Relaxed structures from a DFT study of atomic O adsorbed on Co/Si-terminated CoSi(100) precovered with 13.7 Si per nm²

They can include metastable forms and reference structures, such as a clean host or a free molecule. Learned potentials proposed many of the starting structures, and made any amorphous part.

A slab (Co48OSi64), relaxed in rev-vdW-DF2 with the first 48 atoms held:
113
Lattice="12.4992 0 0 -3.1248 9.3744 0 0 0 25" pbc="T T F"
Co 0 2.219 6
Co 6.25 2.219 6
Co 3.125 5.344 6
Co 9.374 5.344 6
Co 0 8.469 6
Co 6.25 8.469 6
Si 0.983 0 6.055
Si 7.232 0 6.055
Si 4.107 3.125 6.055
Si 10.357 3.125 6.055
Si 0.983 6.25 6.055
Si 7.232 6.25 6.055
Si 4.687 0.58 6.874
Si 10.937 0.58 6.874
Co 2.468 1.562 6.929
Co 8.718 1.562 6.929
Si 1.562 3.704 6.874
Si 7.812 3.704 6.874
Co -0.657 4.687 6.929
Co 5.593 4.687 6.929
Si -1.562 6.829 6.874
Si 4.687 6.829 6.874
Co 2.468 7.812 6.929
Co 8.718 7.812 6.929
Co 4.687 2.468 8.21
Co 10.937 2.468 8.21
Co 1.562 5.593 8.21
Co 7.812 5.593 8.21
Co -1.562 8.718 8.21
Co 4.687 8.718 8.21
Si 0.58 1.562 8.264
Si 6.829 1.562 8.264
Si 3.704 4.687 8.264
Si 9.954 4.687 8.264
Si 0.58 7.812 8.264
Si 6.829 7.812 8.264
Co 5.344 0 9.139
Co 11.594 0 9.139
Si 3.125 0.983 9.084
Si 9.374 0.983 9.084
Co 2.219 3.125 9.139
Co 8.469 3.125 9.139
Si 0 4.107 9.084
Si 6.25 4.107 9.084
Co -0.906 6.25 9.139
Co 5.344 6.25 9.139
Si 3.125 7.232 9.084
Si 9.374 7.232 9.084
Co 0.014 2.223 10.406
Co 6.266 2.22 10.405
Co 3.119 5.335 10.439
Co 9.373 5.336 10.434
Co -0.004 8.461 10.436
Co 6.24 8.456 10.425
Si 0.988 0.012 10.514
Si 7.234 0.01 10.504
Si 4.119 3.126 10.473
Si 10.364 3.135 10.479
Si 0.976 6.246 10.494
Si 7.23 6.239 10.475
Si 4.697 0.581 11.265
Si 10.941 0.588 11.257
Si 1.556 3.693 11.298
Si 7.807 3.679 11.3
Co -0.651 4.705 11.35
Si 4.675 6.845 11.296
Si -1.569 6.859 11.298
Co 2.487 7.807 11.314
Co 8.737 7.797 11.298
Co 2.451 1.578 11.36
Co 8.697 1.571 11.367
Co 5.604 4.698 11.35
Co 4.726 2.451 12.582
Co 10.967 2.463 12.584
Si 3.736 4.618 12.688
Co 1.519 5.502 12.665
Co 7.798 5.492 12.653
Si 6.844 7.756 12.708
Co 4.724 8.739 12.714
Co -1.515 8.778 12.743
Si 0.601 1.608 12.845
Si 9.993 4.638 12.751
Si 0.608 7.765 12.766
Si 6.859 1.589 12.859
Si 3.243 0.923 13.448
Si 9.493 0.915 13.445
Si 9.32 7.137 13.441
Co 8.476 9.268 13.41
Co -0.979 6.288 13.5
Si 3.076 7.191 13.472
Co 2.237 9.291 13.46
Si 6.182 4.034 13.592
Si -0.03 4.069 13.592
Co 5.282 6.285 13.551
Co 2.279 3.084 13.693
Co 8.482 3.107 13.699
Si 2.713 5.235 14.834
Si 8.362 5.221 14.899
Si 5.437 7.921 15.131
Si 0.466 0.075 15.177
Si 6.732 0.041 15.306
Si -1.038 7.745 15.258
Si 7.398 9.285 15.508
Si 4.417 0.126 15.565
Si 9.747 2.178 15.598
Si 3.49 2.349 15.612
Si 10.598 5.633 15.614
Si 1.185 2.313 15.685
Si 7.456 2.26 15.669
Si -0.836 3.551 15.805
Si 6.164 5.733 15.768
Si 5.499 3.542 15.963
O 0.322 8.246 16.085

A slab (Co48OSi64), relaxed in rev-vdW-DF2 with the first 48 atoms held:
113
Lattice="12.4992 0 0 -3.1248 9.3744 0 0 0 25" pbc="T T F"
Co 0 2.219 6
Co 6.25 2.219 6
Co 3.125 5.344 6
Co 9.374 5.344 6
Co 0 8.469 6
Co 6.25 8.469 6
Si 0.983 0 6.055
Si 7.232 0 6.055
Si 4.107 3.125 6.055
Si 10.357 3.125 6.055
Si 0.983 6.25 6.055
Si 7.232 6.25 6.055
Si 4.687 0.58 6.874
Si 10.937 0.58 6.874
Co 2.468 1.562 6.929
Co 8.718 1.562 6.929
Si 1.562 3.704 6.874
Si 7.812 3.704 6.874
Co -0.657 4.687 6.929
Co 5.593 4.687 6.929
Si -1.562 6.829 6.874
Si 4.687 6.829 6.874
Co 2.468 7.812 6.929
Co 8.718 7.812 6.929
Co 4.687 2.468 8.21
Co 10.937 2.468 8.21
Co 1.562 5.593 8.21
Co 7.812 5.593 8.21
Co -1.562 8.718 8.21
Co 4.687 8.718 8.21
Si 0.58 1.562 8.264
Si 6.829 1.562 8.264
Si 3.704 4.687 8.264
Si 9.954 4.687 8.264
Si 0.58 7.812 8.264
Si 6.829 7.812 8.264
Co 5.344 0 9.139
Co 11.594 0 9.139
Si 3.125 0.983 9.084
Si 9.374 0.983 9.084
Co 2.219 3.125 9.139
Co 8.469 3.125 9.139
Si 0 4.107 9.084
Si 6.25 4.107 9.084
Co -0.906 6.25 9.139
Co 5.344 6.25 9.139
Si 3.125 7.232 9.084
Si 9.374 7.232 9.084
Co 0.012 2.223 10.411
Co 6.269 2.22 10.404
Co 3.126 5.333 10.437
Co 9.375 5.334 10.436
Co -0.007 8.459 10.431
Co 6.242 8.457 10.43
Si 0.987 0.017 10.505
Si 7.236 0.011 10.506
Si 4.121 3.127 10.468
Si 10.363 3.135 10.484
Si 0.98 6.242 10.484
Si 7.232 6.239 10.474
Si 4.692 0.58 11.259
Si 10.937 0.586 11.265
Si 1.56 3.691 11.298
Si 7.81 3.678 11.304
Si 4.681 6.847 11.295
Si -1.571 6.859 11.295
Co 2.491 7.804 11.306
Co 8.734 7.801 11.302
Co 2.449 1.578 11.366
Co 8.694 1.568 11.376
Co -0.653 4.706 11.359
Co 5.612 4.7 11.352
Co 4.722 2.45 12.57
Co 10.963 2.458 12.587
Co 1.526 5.508 12.647
Si 3.734 4.607 12.684
Co 7.796 5.494 12.665
Si 0.599 7.757 12.73
Si 6.845 7.756 12.716
Co 4.723 8.743 12.732
Co -1.534 8.784 12.728
Si 0.594 1.606 12.841
Si 9.994 4.637 12.765
Si 6.85 1.585 12.852
Si 9.335 7.127 13.432
Co 2.218 9.271 13.435
Co 8.475 9.256 13.433
Si 3.249 0.928 13.462
Si 9.494 0.92 13.467
Co -0.98 6.296 13.508
Co 5.286 6.282 13.544
Si 3.078 7.175 13.456
Si 6.169 4.027 13.594
Si -0.006 4.058 13.58
Co 2.265 3.082 13.71
Co 8.471 3.107 13.724
Si 2.766 5.24 14.834
Si 8.318 5.207 14.909
Si -0.859 7.932 15.115
Si 5.427 7.918 15.138
Si 0.468 0.104 15.197
Si 3.551 9.358 15.249
Si 1.144 9.274 15.547
Si 7.396 9.306 15.534
Si 9.681 2.191 15.649
Si 3.54 2.198 15.68
Si 7.399 2.206 15.676
Si 1.286 2.293 15.686
Si -1.052 3.77 15.705
Si 10.49 5.907 15.692
Si 6.109 5.706 15.762
Si 5.472 3.502 15.956
O 0.245 3.211 16.625

A slab (Co48OSi64), relaxed in rev-vdW-DF2 with the first 48 atoms held:
113
Lattice="12.4992 0 0 -3.1248 9.3744 0 0 0 25" pbc="T T F"
Co 0 2.219 6
Co 6.25 2.219 6
Co 3.125 5.344 6
Co 9.374 5.344 6
Co 0 8.469 6
Co 6.25 8.469 6
Si 0.983 0 6.055
Si 7.232 0 6.055
Si 4.107 3.125 6.055
Si 10.357 3.125 6.055
Si 0.983 6.25 6.055
Si 7.232 6.25 6.055
Si 4.687 0.58 6.874
Si 10.937 0.58 6.874
Co 2.468 1.562 6.929
Co 8.718 1.562 6.929
Si 1.562 3.704 6.874
Si 7.812 3.704 6.874
Co -0.657 4.687 6.929
Co 5.593 4.687 6.929
Si -1.562 6.829 6.874
Si 4.687 6.829 6.874
Co 2.468 7.812 6.929
Co 8.718 7.812 6.929
Co 4.687 2.468 8.21
Co 10.937 2.468 8.21
Co 1.562 5.593 8.21
Co 7.812 5.593 8.21
Co -1.562 8.718 8.21
Co 4.687 8.718 8.21
Si 0.58 1.562 8.264
Si 6.829 1.562 8.264
Si 3.704 4.687 8.264
Si 9.954 4.687 8.264
Si 0.58 7.812 8.264
Si 6.829 7.812 8.264
Co 5.344 0 9.139
Co 11.594 0 9.139
Si 3.125 0.983 9.084
Si 9.374 0.983 9.084
Co 2.219 3.125 9.139
Co 8.469 3.125 9.139
Si 0 4.107 9.084
Si 6.25 4.107 9.084
Co -0.906 6.25 9.139
Co 5.344 6.25 9.139
Si 3.125 7.232 9.084
Si 9.374 7.232 9.084
Co 0.01 2.221 10.407
Co 6.267 2.22 10.407
Co 3.127 5.338 10.438
Co 9.369 5.334 10.436
Co -0.002 8.461 10.431
Co 6.245 8.454 10.427
Si 0.987 0.014 10.502
Si 7.236 0.009 10.501
Si 4.12 3.127 10.473
Si 10.362 3.133 10.482
Si 0.981 6.246 10.486
Si 7.23 6.236 10.482
Si 4.696 0.586 11.264
Si 10.939 0.588 11.261
Si 1.558 3.693 11.294
Si 7.806 3.679 11.306
Co -0.65 4.706 11.346
Si 4.684 6.839 11.302
Si -1.57 6.856 11.292
Co 2.486 7.812 11.319
Co 8.74 7.798 11.305
Co 2.448 1.577 11.357
Co 8.696 1.571 11.367
Co 5.609 4.695 11.359
Co 4.722 2.453 12.585
Co 10.956 2.461 12.593
Co 1.528 5.508 12.649
Si 3.741 4.622 12.691
Si 9.993 4.638 12.742
Co 7.799 5.484 12.674
Si 0.613 7.765 12.739
Si 6.845 7.756 12.707
Co 4.718 8.731 12.697
Co -1.532 8.772 12.723
Si 0.59 1.608 12.835
Si 6.854 1.577 12.847
Si 3.229 0.929 13.446
Si 9.33 7.136 13.45
Co 8.472 9.267 13.414
Si 9.47 0.897 13.456
Co -0.959 6.3 13.5
Si 3.093 7.202 13.474
Co 2.222 9.289 13.473
Si 6.179 4.022 13.62
Si -0.028 4.072 13.577
Co 5.297 6.288 13.568
Co 2.257 3.099 13.674
Co 8.48 3.093 13.715
Si 2.719 5.24 14.826
Si 8.442 5.186 14.912
Si -0.887 7.921 15.127
Si 0.455 0.12 15.193
Si 5.564 7.817 15.217
Si 6.494 0.172 15.355
Si 7.419 9.294 15.514
Si 4.138 0.006 15.572
Si 9.714 2.18 15.611
Si 3.452 2.349 15.572
Si -1.833 5.772 15.648
Si 7.414 2.304 15.702
Si 1.148 2.37 15.685
Si -0.879 3.606 15.785
Si 6.26 5.662 15.768
Si 5.458 3.543 16.033
O 4.276 8.375 16.129

A slab (Co48OSi64), relaxed in rev-vdW-DF2 with the first 48 atoms held:
113
Lattice="12.4992 0 0 -3.1248 9.3744 0 0 0 25" pbc="T T F"
Co 0 2.219 6
Co 6.25 2.219 6
Co 3.125 5.344 6
Co 9.374 5.344 6
Co 0 8.469 6
Co 6.25 8.469 6
Si 0.983 0 6.055
Si 7.232 0 6.055
Si 4.107 3.125 6.055
Si 10.357 3.125 6.055
Si 0.983 6.25 6.055
Si 7.232 6.25 6.055
Si 4.687 0.58 6.874
Si 10.937 0.58 6.874
Co 2.468 1.562 6.929
Co 8.718 1.562 6.929
Si 1.562 3.704 6.874
Si 7.812 3.704 6.874
Co -0.657 4.687 6.929
Co 5.593 4.687 6.929
Si -1.562 6.829 6.874
Si 4.687 6.829 6.874
Co 2.468 7.812 6.929
Co 8.718 7.812 6.929
Co 4.687 2.468 8.21
Co 10.937 2.468 8.21
Co 1.562 5.593 8.21
Co 7.812 5.593 8.21
Co -1.562 8.718 8.21
Co 4.687 8.718 8.21
Si 0.58 1.562 8.264
Si 6.829 1.562 8.264
Si 3.704 4.687 8.264
Si 9.954 4.687 8.264
Si 0.58 7.812 8.264
Si 6.829 7.812 8.264
Co 5.344 0 9.139
Co 11.594 0 9.139
Si 3.125 0.983 9.084
Si 9.374 0.983 9.084
Co 2.219 3.125 9.139
Co 8.469 3.125 9.139
Si 0 4.107 9.084
Si 6.25 4.107 9.084
Co -0.906 6.25 9.139
Co 5.344 6.25 9.139
Si 3.125 7.232 9.084
Si 9.374 7.232 9.084
Co 0.013 2.22 10.406
Co 6.263 2.222 10.407
Co 3.125 5.334 10.44
Co 9.366 5.335 10.436
Co 0 8.46 10.421
Co 6.246 8.457 10.438
Si 0.987 0.017 10.492
Si 7.238 0.007 10.508
Si 4.117 3.127 10.473
Si 10.364 3.134 10.48
Si 0.982 6.241 10.484
Si 7.229 6.245 10.487
Si 4.695 0.581 11.261
Si 10.953 0.584 11.274
Si 1.554 3.682 11.303
Si 7.803 3.689 11.304
Co -0.653 4.701 11.347
Si -1.577 6.846 11.284
Si 4.688 6.848 11.304
Co 2.501 7.803 11.306
Co 8.731 7.807 11.317
Co 2.45 1.575 11.355
Co 8.689 1.58 11.356
Co 5.609 4.697 11.358
Co 4.707 2.45 12.585
Co 10.976 2.466 12.59
Si 3.73 4.605 12.688
Co 1.519 5.498 12.651
Co 7.802 5.5 12.677
Si 0.611 7.76 12.721
Co -1.519 8.749 12.658
Si 9.991 4.647 12.754
Si 6.854 7.758 12.754
Co 4.74 8.75 12.757
Si 0.6 1.576 12.864
Si 6.843 1.589 12.851
Si 3.224 0.897 13.445
Si 9.471 0.96 13.403
Co 2.217 9.278 13.435
Co -0.964 6.303 13.497
Si 3.073 7.178 13.458
Si 9.337 7.16 13.472
Co 8.483 9.262 13.491
Si 6.177 4.03 13.598
Si -0.031 4.074 13.589
Co 5.274 6.272 13.552
Co 2.261 3.06 13.689
Co 8.46 3.117 13.722
Si 2.725 5.224 14.829
Si 8.397 5.221 14.929
Si -0.864 7.941 15.112
Si 5.362 7.86 15.197
Si 3.529 9.363 15.258
Si 0.408 0.04 15.389
Si 7.308 9.211 15.459
Si 1.115 9.305 15.548
Si 9.681 2.159 15.602
Si 3.458 2.251 15.615
Si -1.825 5.755 15.617
Si 7.386 2.219 15.677
Si 1.153 2.317 15.668
Si -0.881 3.566 15.786
Si 6.155 5.681 15.755
Si 5.44 3.5 15.947
O 8.575 9.082 16.573
